Relaxed surfaces of La3Ni2O7 (Cmcm)

Miller indices refer to the conventional cell with roughly a = 20.4 Å, b = 5.5 Å, c = 5.4 Å. A slab's termination, or an adsorbate's site, needn't be the most stable one. Unless it was free, the lattice is the bulk crystal's, which may come from another functional.

A (100) slab (24 La, 16 Ni and 56 O atoms), relaxed in r2SCAN:
96
Lattice="7.67 0 0 0.1226 7.669 0 0 0 34.3367" pbc="T T F"
O 2.227 0.168 7.849
O 6.123 4.003 7.849
O 1.839 3.62 7.95
O 5.736 7.454 7.95
La 3.675 1.995 8.294
La 7.636 2.14 8.291
La 7.572 5.829 8.294
La 3.863 5.974 8.291
O 0.044 0.36 9.807
O 5.453 1.982 9.804
O 3.941 4.195 9.807
O 1.679 5.816 9.804
Ni 1.902 0.011 10.042
Ni 5.763 0.039 10.026
Ni 5.798 3.846 10.042
Ni 1.989 3.873 10.026
O 2.268 1.892 10.232
O 7.689 3.523 10.235
O 6.164 5.727 10.232
O 3.915 7.357 10.235
O 5.952 0.236 11.984
La 0.097 1.838 12.047
O 2.179 4.071 11.984
La 3.993 5.673 12.047
La 3.938 1.841 12.058
O 5.572 3.626 12.061
La 0.164 5.675 12.058
O 1.798 7.461 12.061
O 1.975 1.915 13.841
O 0.104 3.782 13.847
O 5.872 5.749 13.841
O 4.001 7.617 13.847
Ni 1.996 3.803 14
Ni 5.806 3.78 14.019
Ni 2.032 7.615 14.019
Ni 5.893 7.638 14
O 5.78 1.838 14.244
O 3.864 3.8 14.243
O 2.007 5.672 14.244
O 7.76 7.634 14.243
La 3.824 1.835 15.726
La 0.07 1.914 15.733
La 3.966 5.748 15.733
La 7.721 5.669 15.726
O 2.066 0.096 16.198
O 5.962 3.93 16.198
O 1.805 3.608 16.262
O 5.701 7.442 16.262
O 7.547 1.717 18.133
O 4.04 2.034 18.07
O 3.774 5.551 18.133
O 0.266 5.869 18.07
La 5.762 3.742 18.598
La 2.008 3.821 18.606
La 1.988 7.576 18.598
La 5.904 7.655 18.606
O 1.973 1.865 20.087
O 7.712 3.813 20.088
O 5.869 5.7 20.087
O 3.938 7.648 20.088
Ni 3.842 1.846 20.331
Ni 0.03 1.871 20.313
Ni 3.926 5.706 20.313
Ni 7.738 5.681 20.331
O 5.73 1.837 20.49
O 3.892 3.738 20.484
O 1.957 5.672 20.49
O 7.788 7.572 20.484
O 3.57 1.669 22.347
O 0.187 2.104 22.271
La 1.998 3.709 22.273
La 5.836 3.715 22.285
O 7.467 5.503 22.347
O 4.083 5.938 22.271
La 2.062 7.549 22.285
La 5.895 7.543 22.273
O 5.747 1.545 24.099
O 4.154 3.82 24.097
O 1.974 5.379 24.099
O 0.38 7.654 24.097
Ni 3.771 1.855 24.305
Ni 7.634 1.881 24.289
Ni 3.86 5.715 24.289
Ni 7.667 5.69 24.305
O 1.834 2.196 24.528
O 7.315 3.743 24.525
O 5.73 6.031 24.528
O 3.541 7.578 24.525
La 1.641 0.015 26.041
La 5.623 0.138 26.037
La 5.537 3.849 26.041
La 1.849 3.973 26.037
O 4.027 2.001 26.382
O 0.253 5.835 26.382
O 7.472 1.558 26.483
O 3.698 5.392 26.483

A (511) slab (24 La, 16 Ni and 56 O atoms), relaxed in r2SCAN:
96
Lattice="7.67 0 0 2.0216 14.0031 0 0 0 26.7323" pbc="T T F"
O 1.954 5.758 8.056
O 1.902 0.317 8.238
O 5.744 2.073 8.168
O 5.706 7.761 8.191
O 7.774 10.795 8.242
La 7.58 6.479 8.842
La 3.95 6.492 8.972
Ni 5.767 3.724 9.111
O 7.702 4.035 9.082
La 3.836 1.223 9.207
La 7.669 1.209 9.208
O 3.824 4.074 9.177
Ni 1.92 4.199 9.18
La 5.985 9.88 9.238
Ni 7.757 12.494 9.239
O 2.054 12.589 9.286
Ni 3.943 12.739 9.252
O 5.825 12.732 9.316
La 1.875 10.138 9.501
O 3.998 11.022 10.092
O 8.022 8.331 10.198
O 1.892 2.64 10.306
O 5.807 0.094 10.388
O 5.838 5.678 10.455
O 3.715 8.198 10.611
O 1.871 5.451 10.811
O 5.765 2.923 10.853
O 7.794 11.431 10.898
O 3.849 13.788 10.939
La 3.784 3.949 11.711
La 7.721 3.971 11.696
O 5.877 9.765 11.703
O 3.848 1.373 11.894
Ni 3.935 9.98 11.866
La 5.868 12.699 11.9
Ni 1.895 1.431 11.984
Ni 5.728 1.416 11.954
La 1.974 12.747 12.027
O 7.608 1.481 12.058
Ni 7.702 9.981 12.065
O 1.941 10.077 12.081
La 1.99 7.419 12.154
La 5.708 7.369 12.228
O 3.96 5.842 13.103
O 7.688 8.444 13.113
O 4.087 11.561 13.071
O 5.681 0.004 13.228
O 1.989 3.125 13.298
O 7.579 5.654 13.435
O 3.887 8.775 13.505
O 1.88 0.334 13.62
O 5.609 2.936 13.63
O 7.503 11.22 13.662
La 3.861 1.41 14.505
La 7.578 1.36 14.579
O 1.96 7.298 14.675
Ni 7.673 7.348 14.749
La 1.946 10.035 14.706
O 1.979 12.705 14.653
Ni 3.888 12.801 14.668
Ni 3.84 7.363 14.779
O 5.72 7.406 14.839
La 5.722 10.083 14.833
Ni 7.655 12.802 14.867
La 1.847 4.808 15.036
La 5.785 4.83 15.022
O 5.713 13.018 15.03
O 7.741 8.994 15.794
O 3.796 11.351 15.835
O 7.697 3.328 15.922
O 3.804 5.856 15.88
O 5.854 0.58 16.122
O 3.731 3.101 16.279
O 3.761 8.685 16.345
O 7.676 6.139 16.427
O 1.546 0.448 16.536
O 7.591 11.76 16.641
La 2.045 12.644 17.231
O 5.765 10.05 17.417
O 1.866 10.193 17.447
La 1.899 7.569 17.525
La 5.732 7.556 17.526
Ni 7.647 10.043 17.481
Ni 3.833 10.288 17.494
La 5.604 12.902 17.495
Ni 7.649 4.58 17.553
O 5.744 4.705 17.556
Ni 3.802 5.054 17.621
O 1.866 4.744 17.652
La 5.619 2.286 17.761
La 1.988 2.3 17.891
O 3.862 1.018 18.542
O 7.667 8.461 18.495
O 3.816 11.987 18.492
O 3.825 6.705 18.564
O 7.614 3.021 18.678

A (111) slab (24 La, 16 Ni and 56 O atoms), relaxed in r2SCAN:
96
Lattice="7.67 0 0 1.899 10.4216 0 0 0 30.7432" pbc="T T F"
O 5.418 1.91 8.113
O 1.886 1.955 8.137
La 5.573 10.119 8.283
La 7.476 3.069 8.64
La 3.666 3.321 8.751
O 5.602 7.835 8.761
O 7.486 5.275 9.341
Ni 7.464 7.723 9.338
O 3.664 5.545 9.352
Ni 3.699 7.656 9.351
O 1.733 7.763 9.601
O 3.837 9.745 9.684
O 7.301 9.739 9.781
Ni 1.756 1.275 10.07
Ni 5.583 1.278 10.074
O 3.659 1.276 10.186
O 7.514 1.31 10.17
O 1.796 3.29 10.636
O 5.544 3.306 10.554
La 1.688 5.726 10.817
La 5.587 5.709 10.845
O 7.224 7.44 11.259
O 3.952 7.59 11.301
La 1.771 9.363 11.361
La 5.598 9.352 11.769
O 1.681 0.802 12
O 5.661 0.963 12.037
La 7.53 2.542 12.346
La 3.679 2.565 12.358
O 3.805 4.926 12.773
O 7.418 4.895 12.859
O 1.755 6.981 12.897
Ni 3.681 7.094 13.12
Ni 7.503 7.115 13.122
O 5.594 7.235 13.39
O 7.701 9.081 13.408
O 3.522 9.043 13.611
O 3.684 0.453 13.775
Ni 5.605 0.549 13.884
Ni 1.756 0.552 13.887
O 7.511 0.718 14.055
O 1.858 2.698 14.193
O 5.479 2.669 14.341
La 5.582 5.063 14.603
La 1.728 5.066 14.651
O 3.507 6.666 14.975
O 7.67 6.837 15.006
La 1.753 8.711 15.252
La 5.569 8.688 15.489
O 5.422 0.142 15.739
O 1.916 0.313 15.77
La 3.695 1.912 16.092
La 7.512 1.914 16.141
O 7.617 4.307 16.4
O 3.563 4.278 16.548
O 5.583 6.257 16.689
Ni 3.668 6.427 16.856
Ni 7.488 6.43 16.86
O 1.739 6.529 16.969
O 3.807 8.359 17.138
O 7.286 8.321 17.34
O 9.398 10.161 17.352
Ni 3.642 10.307 17.625
Ni 7.489 10.285 17.623
O 3.668 0.004 17.85
O 5.678 2.085 17.885
O 1.616 2.054 17.974
La 1.743 4.415 18.384
La 5.564 4.436 18.398
O 7.433 6.014 18.705
O 3.741 6.173 18.74
La 1.724 8.05 18.974
La 5.548 8.037 19.377
O 3.368 9.811 19.444
O 7.77 9.965 19.487
La 3.738 1.254 19.931
La 7.507 1.272 19.899
O 3.629 3.692 20.112
O 7.549 3.675 20.191
O 1.766 5.7 20.558
O 5.577 5.672 20.573
Ni 3.666 5.704 20.672
Ni 7.51 5.702 20.67
O 7.693 7.661 20.961
O 3.484 7.652 21.054
O 5.59 9.636 21.141
O 1.759 1.434 21.394
O 5.608 1.712 21.404
Ni 3.623 9.744 21.392
Ni 7.528 9.669 21.405
La 1.757 3.658 21.995
O 9.391 9.563 21.985
La 5.616 3.915 22.106
La 1.751 7.278 22.462
O 3.534 5.026 22.611
O 7.677 5.072 22.633

A (201) slab (36 La, 24 Ni and 84 O atoms), relaxed in r2SCAN:
144
Lattice="10.9334 0 0 -2.8023 11.5785 0 0 0 29.3727" pbc="T T F"
Ni -1.63 9.154 8.205
Ni 3.837 9.154 8.205
La 1.419 3.679 8.264
La 6.886 3.679 8.264
O 2.51 8.033 8.528
O 7.977 8.033 8.528
O 2.674 1.588 8.569
O 8.14 1.588 8.569
O -0.01 1.859 8.596
O 5.457 1.859 8.596
O 3.634 4.302 8.62
O 9.101 4.302 8.62
O -1.885 10.831 8.855
O 3.582 10.831 8.855
O 0 8.912 8.996
O 5.466 8.912 8.996
La 1.217 11.132 8.954
La 6.683 11.132 8.954
O 0.923 5.677 9.382
O 6.39 5.677 9.382
La -1.384 6.336 9.436
La 4.083 6.336 9.436
Ni 1.281 1.06 9.651
Ni 6.748 1.06 9.651
Ni 1.299 7.952 10.019
Ni 6.766 7.952 10.019
La 4.015 2.7 10.399
La 9.482 2.7 10.399
O 1.514 3.079 10.727
O 6.98 3.079 10.727
O 2.594 0.325 10.839
O 8.06 0.325 10.839
O -0.083 0.735 10.91
O 5.383 0.735 10.91
O 1.61 9.752 11.031
O 7.076 9.752 11.031
O 2.635 7.215 11.187
O 8.102 7.215 11.187
La -1.436 9.698 11.247
La 4.031 9.698 11.247
O -0.037 7.564 11.39
O 5.43 7.564 11.39
O 4.209 4.83 11.625
O 9.676 4.83 11.625
La 1.255 5.217 11.756
La 6.722 5.217 11.756
Ni 1.293 11.458 12.069
Ni 6.759 11.458 12.069
Ni -1.447 6.711 12.536
Ni 4.02 6.711 12.536
La 1.381 1.424 12.82
La 6.848 1.424 12.82
O 3.849 1.778 13.112
O 9.316 1.778 13.112
O -0.038 10.599 13.226
O 5.428 10.599 13.226
O 2.741 10.997 13.311
O 8.208 10.997 13.311
O -1.736 8.416 13.467
La 1.297 8.432 13.499
O 3.731 8.416 13.467
La 6.764 8.432 13.499
O 2.672 5.904 13.71
O 8.139 5.904 13.71
O -0.006 6.283 13.825
O 5.46 6.283 13.825
O 1.069 3.491 13.924
O 6.536 3.491 13.924
La 4.088 3.938 14.161
La 9.555 3.938 14.161
Ni -1.44 10.186 14.437
Ni 4.026 10.186 14.437
Ni 1.302 5.47 14.934
Ni 6.769 5.47 14.934
La 4.043 0.14 15.21
La 9.509 0.14 15.21
O 1.595 0.587 15.447
O 7.062 0.587 15.447
O -0.132 9.373 15.546
O 5.335 9.373 15.546
O 2.657 9.752 15.661
O 8.123 9.752 15.661
La -1.435 7.224 15.872
O 1.598 7.24 15.904
La 4.031 7.224 15.872
O 7.065 7.24 15.904
O 2.587 4.659 16.06
O 8.054 4.659 16.06
O -0.1 5.057 16.146
O 5.367 5.057 16.146
O 4.282 2.299 16.26
O 9.749 2.299 16.26
La 1.283 2.654 16.551
La 6.75 2.654 16.551
Ni 1.309 8.945 16.835
Ni 6.776 8.945 16.835
Ni 4.036 4.198 17.302
Ni 9.503 4.198 17.302
La -1.393 10.439 17.615
La 4.074 10.439 17.615
O 1.12 10.825 17.746
O 6.586 10.825 17.746
O -0.101 8.092 17.981
O 5.366 8.092 17.981
La 1.298 5.958 18.123
La 6.765 5.958 18.123
O 2.693 8.441 18.184
O 8.16 8.441 18.184
O 3.719 5.904 18.341
O 9.186 5.904 18.341
O 2.748 3.342 18.461
O 8.214 3.342 18.461
O 0.071 3.752 18.533
O 5.538 3.752 18.533
O 1.151 0.998 18.644
O 6.618 0.998 18.644
La 4.116 1.378 18.972
La 9.583 1.378 18.972
Ni -1.438 7.704 19.352
Ni 4.029 7.704 19.352
Ni 1.383 3.018 19.721
Ni 6.85 3.018 19.721
La 1.246 9.321 19.935
La 6.712 9.321 19.935
O -1.062 9.978 19.989
O 4.405 9.978 19.989
La 4.112 4.523 20.418
La 9.579 4.523 20.418
O -0.138 6.743 20.375
O 5.328 6.743 20.375
O 1.747 4.825 20.517
O 7.214 4.825 20.517
O 2.675 2.218 20.775
O 8.141 2.218 20.775
O -0.009 2.489 20.802
O 5.457 2.489 20.802
O 2.818 7.624 20.844
O 8.285 7.624 20.844
O 1.694 11.354 20.752
O 7.161 11.354 20.752
La 1.245 0.398 21.107
La 6.712 0.398 21.107
Ni 1.492 6.502 21.165
Ni 6.959 6.502 21.165
